Relaxed structures from a DFT study of antisite disorder in Pd2Si (P-62m); long-range order parameter 0.90, where 1 is ordered and 0 random

They can include metastable forms, forms that only their symmetry keeps from distorting, and reference structures, such as a clean host or a free molecule. Many lattices were held, and may come from another functional. Learned potentials proposed many of the starting structures, and made any amorphous part.

A periodic cell (126 Pd and 63 Si atoms), relaxed in PBEsol with the lattice free:
189
Lattice="0.0432 -11.3808 6.7209 -9.8977 5.7171 6.7038 -9.9056 -5.6687 -10.1056" pbc="T T T"
Si -9.849 -5.549 -8.422
Si -9.853 -9.482 -6.765
Pd -9.025 -7.202 -6.834
Pd -9.154 -4.012 -6.725
Si -13.14 -3.731 -6.71
Si -6.73 -3.732 -6.668
Pd -11.623 -5.557 -6.622
Pd -7.473 -5.612 -5.168
Pd -10.603 -11.213 -5.088
Pd -7.777 -9.085 -5.107
Pd -11.09 -8.009 -5.129
Si -9.874 -5.663 -5.051
Pd -13.939 -5.938 -5.049
Pd -11.271 -3.311 -4.886
Pd -14.166 -2.203 -4.932
Si -6.732 -3.727 -3.7
Pd -5.291 -5.74 -3.581
Pd -15.691 -4.149 -3.574
Si -9.876 -13.207 -3.479
Pd -8.315 -11.316 -3.453
Si -13.268 -4.049 -3.546
Pd -12.306 -9.844 -3.351
Si -6.605 -7.685 -3.375
Pd -8.996 -7.239 -3.439
Pd -11.619 -5.802 -3.417
Si -9.877 -9.488 -3.276
Si -13.183 -7.629 -3.26
Pd -15.599 -7.246 -3.265
Si -16.492 -1.876 -3.304
Si -12.27 -1.628 -3.327
Pd -18.868 -1.491 -3.271
Pd -9.044 -4.213 -3.228
Si -9.659 -1.91 -2.79
Pd -14.325 -2.203 -1.976
Pd -11.313 -14.981 -1.922
Pd -11.488 -3.427 -1.9
Pd -11.013 -0.138 -1.928
Pd -10.545 -11.456 -1.769
Pd -13.936 -5.592 -1.78
Pd -5.304 -3.72 -1.794
Pd -7.973 -13.476 -1.673
Si -13.13 -11.346 -1.669
Pd -7.924 -9.102 -1.679
Pd -11.132 -7.973 -1.677
Pd -4.698 -7.819 -1.693
Si -9.837 -5.898 -1.68
Si -16.507 -5.622 -1.735
Pd -17.776 -3.482 -1.743
Si -13.451 0.142 -1.665
Pd -17.218 0.19 -1.676
Si -6.707 -11.353 -1.625
Pd -14.403 -9.161 -1.575
Pd -7.26 -5.951 -1.598
Pd -7.605 -2.296 -1.609
Si -3.316 -2.532 -1.455
Pd -11.675 -5.641 -0.179
Si -9.867 -13.147 -0.053
Pd -12.239 -12.877 -0.084
Si -13.177 -7.547 -0.129
Pd -15.578 -7.114 -0.095
Pd -9.101 -4.332 -0.114
Pd -15.566 -4.043 -0.12
Si -13.205 -3.712 -0.083
Pd -9.912 -1.841 -0.101
Pd -12.129 -9.881 0.039
Pd -5.738 -9.835 -0.049
Si -16.473 -9.418 0.01
Pd -18.212 -5.618 0.003
Si -6.768 -3.916 0.039
Si -16.541 -1.858 -0.021
Pd -12.53 -1.382 -0.006
Si -2.102 -0.253 0.021
Pd -5.817 -12.829 0.122
Pd -14.906 -11.371 0.076
Pd -8.435 -11.217 0.131
Si -6.572 -7.578 0.063
Pd -15.031 -0.067 0.096
Pd -8.103 0.094 0.074
Pd -9.067 -7.315 0.173
Pd -2.331 -3.99 0.221
Pd -5.311 -1.781 0.18
Pd -5.072 -5.637 0.278
Si -9.911 -9.473 0.973
Pd -17.329 -11.64 1.515
Pd -4.006 -11.122 1.649
Pd -14.489 -9.027 1.582
Pd -17.688 -7.835 1.629
Pd -11.511 -7.703 1.648
Si -3.056 -5.961 1.587
Si -16.385 -5.579 1.614
Pd -13.882 -5.582 1.598
Pd -11.488 -3.562 1.621
Si -4.306 -3.519 1.608
Pd -7.669 -2.311 1.586
Pd -1.372 -1.901 1.637
Pd -10.681 0.2 1.573
Pd -3.842 0.226 1.637
Pd -14.601 2.237 1.61
Si -13.12 -11.24 1.692
Pd -4.434 -8.018 1.711
Si -10.035 -5.637 1.661
Pd -7.37 -5.619 1.72
Si -6.428 0.008 1.668
Pd -8.089 -13.463 1.819
Si -6.645 -11.26 1.793
Pd -7.593 -9.003 1.805
Pd -14.374 -2.329 1.794
Pd -10.644 -11.798 1.913
Si -13.182 -0.012 1.863
Si -9.905 -1.893 2.395
Pd -4.944 -5.518 3.137
Pd -5.464 -1.68 3.089
Pd -15.057 -11.309 3.212
Pd -2.386 -4.158 3.164
Pd -8.3 -0.131 3.23
Si -9.86 1.689 3.174
Pd -12.295 1.864 3.185
Pd -5.564 -12.85 3.285
Pd -18.829 -9.747 3.268
Si -16.464 -9.353 3.266
Pd -9.938 -9.419 3.329
Si -6.549 -7.445 3.331
Pd -9.128 -4.035 3.274
Si -6.67 -3.807 3.293
Pd -12.554 -9.726 3.431
Si -3.21 -9.481 3.373
Si -13.262 -7.453 3.378
Pd -15.611 -7.102 3.362
Pd -9.038 -7 3.373
Pd -11.724 -5.587 3.396
Pd -15.591 -4.196 3.43
Pd -12.061 -1.519 3.4
Pd -5.572 -9.9 3.523
Pd -2.338 -7.251 3.52
Si -13.198 -3.669 3.532
Si -3.097 -1.871 3.464
Pd -5.602 1.463 3.479
Pd -8.19 -11.339 3.672
Pd -8.036 2.292 4.843
Pd -7.196 -5.513 4.944
Si -6.535 -0.205 4.938
Pd -7.568 -8.828 5.002
Pd -4.721 -7.687 5.011
Si -9.925 -5.624 5.034
Si -3.333 -5.574 5.006
Pd -4.538 -3.439 5.044
Pd -7.641 -2.338 4.976
Pd -13.264 0.29 4.959
Pd -10.761 3.351 4.955
Pd -14.762 -9.155 5.112
Pd -11.438 -7.711 5.051
Pd -13.929 -5.697 5.13
Pd -11.159 -3.514 5.08
Pd -10.496 0.29 5.061
Si -6.373 -11.511 5.177
Pd -3.853 -11.43 5.166
Pd -1.449 -9.427 5.244
Pd -9.851 -9.495 6.249
Si -9.827 -1.87 6.42
Si -3.412 -9.289 6.645
Si -13.278 -7.558 6.603
Pd -2.406 -7.141 6.625
Si -13.199 -3.726 6.555
Pd -12.216 -1.561 6.555
Pd -8.254 -0.045 6.611
Pd -12.445 -9.807 6.728
Pd -5.673 -9.804 6.729
Si -6.58 -7.497 6.741
Pd -8.919 -7.007 6.652
Pd -8.921 -4.119 6.69
Pd -11.65 -5.649 6.837
Pd -5.073 -5.622 6.831
Si -6.567 -3.782 6.831
Si -9.811 1.86 6.852
Pd -10.501 -0.139 8.334
Pd -4.537 -7.889 8.437
Si -9.84 -5.486 8.394
Pd -11.009 -3.293 8.421
Pd -10.714 -7.837 8.484
Pd -7.93 -2.215 8.468
Pd -7.707 -8.902 8.565
Pd -7.35 -5.77 8.635
Si -13.127 -7.432 9.311
Si -8.871 -7.276 10.03
Pd -11.622 -5.712 10.056
Si -6.296 -7.675 10.243
Pd -9.024 -4.118 10.234
Si -9.832 -1.833 10.177
Si -9.909 -5.698 11.877

A periodic cell (126 Pd and 63 Si atoms), relaxed in PBEsol with the lattice free:
189
Lattice="-9.768 5.6203 -6.9491 -6.4611 -11.1894 -3.5036 -6.4825 0.0495 13.8969" pbc="T T T"
Pd -13.764 -5.152 -8.784
Si -16.217 -5.483 -8.731
Pd -14.299 -2.116 -8.669
Pd -13.07 -7.265 -7.334
Pd -15.514 -3.983 -6.938
Si -13.018 -3.698 -6.93
Pd -12.107 -1.487 -6.866
Pd -12.119 1.513 -6.945
Pd -11.288 -5.472 -6.521
Pd -10.607 -7.898 -5.28
Pd -13.822 -5.269 -5.289
Pd -14.233 -2.177 -5.177
Si -12.9 0.062 -5.167
Pd -10.388 0.126 -5.236
Pd -8.067 2.036 -5.237
Si -16.223 -5.544 -5.116
Pd -11.378 3.641 -5.052
Si -12.952 -7.51 -5.003
Pd -10.762 -3.359 -4.945
Si -9.603 -5.522 -4.626
Si -9.826 -9.437 -3.56
Pd -11.864 -5.926 -3.59
Pd -7.909 -4.008 -3.564
Si -12.975 -3.659 -3.613
Pd -5.776 -1.684 -3.607
Pd -15.168 -7.018 -3.463
Pd -15.527 -3.963 -3.473
Pd -12.025 -1.413 -3.455
Pd -14.656 0.031 -3.484
Si -9.798 1.854 -3.538
Pd -9.189 4.201 -3.463
Pd -8.608 -7.386 -3.397
Si -6.309 -7.316 -3.385
Pd -17.937 -5.536 -3.355
Si -16.235 -1.745 -3.446
Pd -8.278 -0.125 -3.39
Pd -5.761 1.437 -3.419
Pd -12.132 1.501 -3.377
Si -9.604 -2.14 -3.248
Pd -9.703 -5.379 -2.128
Pd -3.971 -0.085 -1.854
Pd -10.764 -7.956 -1.838
Pd -13.73 -5.099 -1.754
Pd -8.139 2.057 -1.757
Si -12.998 -7.33 -1.683
Pd -20.128 -5.602 -1.651
Si -3.324 -5.599 -1.72
Si -16.207 -5.53 -1.658
Pd -11.365 -3.446 -1.69
Pd -14.246 -2.168 -1.694
Si -6.516 -0.061 -1.75
Si -12.984 -0.049 -1.671
Pd -14.362 2.153 -1.71
Pd -11.227 3.625 -1.698
Pd -7.035 -5.794 -1.589
Pd -17.594 -3.365 -1.611
Pd -4.508 -3.327 -1.644
Pd -7.657 -2.233 -1.617
Pd -10.465 0.153 -1.645
Pd -8.059 -9.289 -1.456
Si -9.822 -1.946 -0.598
Si -6.465 -3.784 -0.172
Pd -5.793 1.628 -0.106
Si -9.97 -9.149 0.048
Pd -15.037 -7.007 0.028
Pd -8.902 -6.98 0.023
Si -3.263 -1.879 -0.036
Pd -5.556 -1.326 0.038
Pd -1.801 0.008 0.021
Pd -12.224 1.595 -0.019
Si -9.804 1.965 -0.026
Pd -11.767 -5.961 0.052
Pd -4.889 -5.56 0.129
Pd -8.901 -4.059 0.108
Pd -15.454 -4.031 0.078
Si -13.014 -3.677 0.094
Si -16.221 -1.8 0.105
Pd -8.243 -0.103 0.057
Pd -14.673 0 0.097
Si -6.535 -7.388 0.164
Pd -17.916 -5.58 0.166
Si -19.428 -3.699 0.191
Pd -12.091 -1.431 0.183
Si -12.954 3.799 0.215
Pd -8.02 -9.193 1.625
Pd -8.035 2.073 1.731
Si -13.023 -7.37 1.814
Si -9.785 -5.609 1.771
Pd -7.173 -5.583 1.794
Pd -20.245 -5.53 1.81
Pd -4.38 -3.257 1.785
Pd -7.125 -2.596 1.775
Pd -9.596 -1.855 1.758
Si -6.529 0.041 1.792
Si -12.981 0.141 1.839
Pd -16.912 0.185 1.801
Pd -10.508 0.582 1.801
Pd -14.327 2.254 1.793
Pd -10.909 3.47 1.846
Pd -10.774 -7.896 1.929
Si -16.156 -5.591 1.881
Pd -13.77 -5.172 1.881
Pd -11.334 -3.805 1.87
Pd -17.426 -3.34 1.884
Pd -14.308 -2.183 1.917
Pd -3.994 0.194 1.917
Si -19.533 -3.628 3.331
Pd -8.826 -7.052 3.542
Pd -18.03 -5.61 3.462
Pd -8.872 -4.092 3.545
Pd -18.642 -1.412 3.471
Pd -12.023 -1.378 3.479
Pd -8.248 -0.046 3.517
Pd -12.254 -9.559 3.618
Si -12.993 -3.598 3.622
Si -3.398 -1.961 3.647
Si -16.236 -1.837 3.577
Pd -5.629 -1.326 3.634
Si -1.846 -0.033 3.566
Pd -14.702 0.071 3.576
Pd -5.891 1.829 3.572
Si -16.261 1.894 3.633
Si -9.746 1.99 3.561
Pd -15.392 4.125 3.594
Si -9.734 -9.323 3.673
Si -6.442 -3.761 3.677
Pd -12.189 1.619 3.668
Si -12.996 3.818 3.73
Pd -14.828 -7.136 3.802
Pd -11.906 -5.852 3.832
Pd -15.436 -4.211 3.787
Si -9.717 -1.865 4.075
Pd -17.36 -7.857 5.122
Pd -7.112 -5.662 5.249
Si -9.791 -5.64 5.207
Pd -11.093 -3.433 5.188
Pd -14.233 -2.191 5.2
Pd -17.005 -0.015 5.214
Pd -3.896 0.237 5.207
Si -13.992 -9.027 5.271
Pd -17.663 -3.408 5.296
Pd -7.659 -2.157 5.325
Si -12.943 -0.012 5.281
Si -6.533 0.142 5.29
Pd -8.1 2.06 5.349
Pd -14.303 2.319 5.325
Pd -10.808 -7.905 5.389
Si -16.576 -5.612 5.367
Si -13.735 -5.372 5.424
Pd -10.435 0.113 5.373
Pd -10.719 3.404 5.36
Pd -15.15 -7.17 6.59
Pd -8.859 -4.131 6.825
Si -16.252 -1.919 6.783
Pd -14.744 0.027 6.806
Si -16.268 1.898 6.84
Pd -12.124 -9.768 6.936
Pd -11.597 -5.486 6.884
Pd -15.226 -4.199 6.942
Si -9.741 -1.819 6.921
Pd -5.502 -1.443 6.878
Si -6.443 -3.749 6.98
Pd -12.193 -1.574 7.039
Pd -12.24 1.558 7.006
Pd -15.502 4.187 7.047
Si -12.805 -7.532 7.065
Pd -8.794 -7.018 7.08
Si -9.826 1.872 7.079
Pd -8.189 0.035 7.193
Si -13.129 3.785 7.411
Si -12.973 -3.66 8.369
Pd -14.367 -9.058 8.522
Pd -13.716 -5.95 8.615
Pd -10.671 -3.223 8.635
Pd -14.659 -1.974 8.569
Pd -10.984 -7.674 8.678
Si -9.701 -5.483 8.698
Pd -7.635 -2.328 8.666
Si -6.315 -0.219 8.699
Si -13.112 0.019 8.697
Pd -10.551 0.047 8.706
Pd -8.209 0.053 10.206
Pd -12.257 -9.54 10.345
Pd -11.517 -5.302 10.349
Si -9.864 1.824 10.377
Pd -8.876 -4.076 10.523
Si -9.809 -1.831 10.453
Pd -7.855 -2.075 12.157
Si -6.591 0.024 12.19

A periodic cell (126 Pd and 63 Si atoms), relaxed in PBEsol with the lattice free:
189
Lattice="-9.8076 5.6251 3.4259 0.0026 11.2741 -10.3078 -9.8457 -5.659 -10.3286" pbc="T T T"
Si -9.935 5.644 -18.973
Pd -9.138 4.098 -17.255
Pd -11.621 5.763 -17.291
Si -9.92 1.843 -16.922
Pd -8.571 7.452 -16.945
Si -13.11 7.527 -16.764
Pd -16.494 9.012 -16.41
Pd -7.252 5.342 -15.65
Si -9.834 5.701 -15.62
Pd -11.309 3.529 -15.49
Pd -13.721 5.534 -15.459
Pd -10.938 7.878 -15.505
Si -6.674 7.687 -15.439
Pd -17.362 11.288 -15.424
Pd -14.07 9.104 -15.195
Si -9.661 9.461 -14.12
Pd -15.653 7.148 -13.972
Si -16.433 9.45 -14.039
Pd -9.064 4.16 -13.926
Pd -8.677 7.179 -13.933
Pd -5.921 9.497 -13.898
Pd -14.929 11.513 -13.948
Si -9.896 1.944 -13.837
Pd -15.541 4.311 -13.84
Pd -12.191 1.433 -13.736
Si -13.088 3.813 -13.701
Pd -11.485 5.826 -13.658
Si -13.257 7.456 -13.682
Pd -11.981 9.537 -13.473
Si -6.577 7.54 -12.238
Pd -17.612 7.926 -12.156
Pd -4.264 7.929 -12.157
Pd -14.583 9.189 -12.225
Si -13.236 11.232 -12.158
Pd -7.813 2.339 -12.126
Pd -14.173 2.451 -12.054
Pd -11.127 3.433 -12.082
Pd -7.277 5.303 -12.097
Si -9.687 5.496 -12.089
Si -16.391 5.625 -12.081
Pd -13.818 5.677 -12.087
Si -10.743 7.861 -12.096
Pd -8.229 9.233 -12.139
Pd -4.159 10.869 -12.123
Si -6.642 11.183 -12.137
Pd -10.335 11.312 -12.107
Pd -14.142 13.61 -12.136
Si -13.122 0.08 -11.974
Pd -10.63 -0.292 -11.939
Pd -15.154 0.161 -10.733
Pd -12.189 9.633 -10.584
Pd -11.515 5.784 -10.496
Si -16.391 9.408 -10.459
Pd -12.176 12.613 -10.489
Pd -5.707 12.726 -10.481
Si -9.598 -1.966 -10.446
Pd -8.252 0.114 -10.425
Si -9.847 1.844 -10.365
Pd -18.21 5.789 -10.41
Pd -5.108 5.799 -10.365
Pd -8.839 7.111 -10.398
Pd -15.535 7.175 -10.432
Si -3.238 9.299 -10.412
Pd -5.894 9.42 -10.448
Pd -1.774 11.271 -10.449
Pd -14.982 11.475 -10.43
Si -9.838 13.097 -10.398
Pd -12.148 1.474 -10.323
Si -6.538 3.745 -10.339
Si -13.086 3.791 -10.332
Pd -9.029 4.071 -10.309
Pd -15.527 4.207 -10.344
Si -13.194 7.519 -10.318
Pd -8.226 11.35 -10.277
Si -12.087 -1.773 -10.23
Si -9.787 9.442 -10.237
Si -16.5 1.962 -10.047
Si -6.519 7.433 -9.062
Pd -13.445 -0.485 -8.894
Pd -13.537 -3.243 -8.789
Pd -17.067 -0.254 -8.776
Pd -10.491 -0.251 -8.752
Pd -14.32 2.229 -8.831
Pd -17.855 3.597 -8.832
Pd -14.473 9.184 -8.75
Pd -4.03 10.899 -8.768
Pd -11.199 3.509 -8.698
Si -16.405 5.735 -8.723
Pd -13.753 5.765 -8.726
Si -13.125 11.222 -8.746
Pd -10.583 11.158 -8.704
Si -6.442 11.163 -8.705
Pd -7.568 13.648 -8.655
Pd -11.158 14.607 -8.735
Pd -10.761 -3.263 -8.581
Pd -8.068 -1.966 -8.608
Si -6.566 0.014 -8.622
Pd -7.792 2.229 -8.609
Pd -4.671 3.541 -8.611
Pd -7.317 5.308 -8.614
Si -9.855 5.648 -8.618
Si -3.293 5.631 -8.62
Pd -11.041 7.854 -8.627
Pd -4.286 7.987 -8.635
Pd -8.041 9.129 -8.6
Pd -1.463 9.12 -8.636
Si -15.367 -1.848 -8.129
Si -13.132 3.702 -7.166
Pd -18.932 1.33 -7.101
Pd -12.236 1.375 -7.15
Si -9.935 1.813 -7.135
Pd -16.442 1.931 -7.116
Pd -8.265 11.347 -7.105
Si -9.845 13.129 -7.145
Pd -15.463 4.326 -7.048
Pd -15.473 7.17 -6.951
Pd -12.337 9.751 -6.968
Pd -5.525 12.509 -6.959
Pd -5.816 -1.618 -6.873
Pd -5.68 1.51 -6.909
Si -6.578 3.728 -6.883
Pd -9.053 4.02 -6.908
Pd -2.491 4.12 -6.881
Pd -11.619 5.609 -6.916
Pd -5.143 5.852 -6.92
Pd -8.819 7.079 -6.886
Pd -2.368 7.082 -6.909
Si -13.118 7.5 -6.87
Si -9.912 9.379 -6.934
Si -3.278 9.446 -6.897
Pd -12.149 12.64 -6.942
Pd -9.082 15.367 -6.939
Si -9.802 -1.755 -6.815
Pd -12.188 -1.571 -6.842
Pd -8.259 0.119 -6.782
Pd -5.801 9.614 -6.845
Pd -14.891 -0.069 -6.597
Si -6.576 7.534 -5.769
Pd -14.012 2.439 -5.301
Pd -11.188 3.302 -5.274
Si -9.856 5.575 -5.252
Pd -11.165 7.851 -5.297
Pd -4.043 -0.083 -5.171
Si -13 0.045 -5.232
Pd -10.554 0.048 -5.213
Si -6.459 0.062 -5.198
Pd -4.72 3.505 -5.216
Pd -7.286 5.288 -5.179
Pd -13.85 5.597 -5.183
Pd -0.797 5.595 -5.175
Si -3.39 5.686 -5.183
Pd -8.196 9.245 -5.219
Pd -10.518 11.064 -5.205
Si -6.748 11.285 -5.243
Pd -4.271 8.041 -5.142
Pd -8.566 13.174 -5.13
Si -16.262 2.004 -4.761
Pd -8.213 0.057 -3.695
Si -3.335 1.947 -3.703
Si -0.068 3.8 -3.569
Pd -11.617 5.651 -3.551
Si -13.129 7.515 -3.58
Si -9.851 1.834 -3.546
Si -13.084 3.776 -3.537
Pd -9.103 4.049 -3.549
Pd -2.484 4.167 -3.503
Pd -9.144 7.092 -3.532
Pd -6.573 7.55 -3.463
Pd -12.185 1.381 -3.44
Pd -5.656 1.526 -3.422
Si -6.611 3.76 -3.395
Si -9.869 9.364 -3.355
Pd -4.95 5.556 -3.343
Pd -8.319 11.226 -3.31
Pd -7.913 2.148 -1.869
Pd -7.485 5.493 -1.889
Pd -11.253 3.477 -1.789
Si -9.934 5.639 -1.777
Pd -1.368 2.384 -1.71
Pd -11.152 7.831 -1.742
Pd -4.432 3.453 -1.638
Pd -7.941 9.08 -1.59
Si -3.4 1.553 -0.701
Si -6.631 3.763 -0.345
Si -13.091 3.715 -0.143
Pd -9.056 4.039 -0.136
Pd -11.653 5.693 0.034
Pd -9.031 7.074 0.025
Si -9.818 5.473 1.605
